Relaxed structures from a DFT study of Hf(NH2)Br adsorbed on Hf/N-terminated HfN(100)

They can include metastable forms and reference structures, such as a clean host or a free molecule. Learned potentials proposed many of the starting structures, and made any amorphous part.

A slab (BrH2Hf41N41), relaxed in rev-vdW-DF2 with the first 40 atoms held:
85
Lattice="10.1277 0 0 0 10.1277 0 0 0 22.5" pbc="T T F"
N 0.01 0 6
Hf 5.074 0 6
N 3.048 1.013 6
Hf 8.112 1.013 6
Hf 1.023 2.026 6
N 6.087 2.026 6
Hf 4.061 3.038 6
N 9.125 3.038 6
N 2.035 4.051 6
Hf 7.099 4.051 6
Hf 0.01 5.064 6
N 5.074 5.064 6
Hf 3.048 6.077 6
N 8.112 6.077 6
N 1.023 7.089 6
Hf 6.087 7.089 6
N 4.061 8.102 6
Hf 9.125 8.102 6
Hf 2.035 9.115 6
N 7.099 9.115 6
Hf 0.01 0 8.265
N 5.074 0 8.265
Hf 3.048 1.013 8.265
N 8.112 1.013 8.265
N 1.023 2.026 8.265
Hf 6.087 2.026 8.265
N 4.061 3.038 8.265
Hf 9.125 3.038 8.265
Hf 2.035 4.051 8.265
N 7.099 4.051 8.265
N 0.01 5.064 8.265
Hf 5.074 5.064 8.265
N 3.048 6.077 8.265
Hf 8.112 6.077 8.265
Hf 1.023 7.089 8.265
N 6.087 7.089 8.265
Hf 4.061 8.102 8.265
N 9.125 8.102 8.265
N 2.035 9.115 8.265
Hf 7.099 9.115 8.265
Hf 5.076 -0.001 10.517
Hf 8.122 1.023 10.518
Hf 1.016 2.049 10.524
Hf 4.045 3.046 10.524
Hf 7.129 4.061 10.525
Hf 3.022 6.071 10.522
N 8.111 6.075 10.547
Hf 6.105 7.082 10.523
Hf 9.13 8.074 10.529
Hf 2.028 9.104 10.519
N 3.045 1.01 10.557
N 6.087 2.033 10.559
N 9.13 3.039 10.569
N 2.032 4.054 10.551
Hf 0.009 5.064 10.638
N 5.075 5.064 10.554
N 1.02 7.088 10.569
N 4.063 8.096 10.559
N 7.106 9.117 10.554
N 0.011 10.126 10.564
Hf 3.053 1.004 12.701
Hf 6.076 2.019 12.703
Hf 5.071 5.063 12.691
Hf 4.077 8.109 12.702
Hf 7.096 9.126 12.697
Hf 0.012 10.125 12.707
N 5.075 0.001 12.843
N 1.035 1.991 12.796
N 4.095 3.021 12.812
Hf 9.107 2.987 12.814
Hf 2.092 4.022 12.796
N 7.07 4.038 12.806
N 0.011 5.063 12.826
N 3.083 6.09 12.791
Hf 8.064 6.101 12.829
Hf 1.056 7.133 12.815
N 6.065 7.101 12.827
N 9.116 8.132 12.811
N 8.11 1.002 12.854
N 2.045 9.124 12.855
Hf 0.005 5.067 14.896
N 8.221 6.011 15.145
H 7.466 5.461 15.572
H 8.21 6.945 15.572
Br 2.256 3.953 15.656
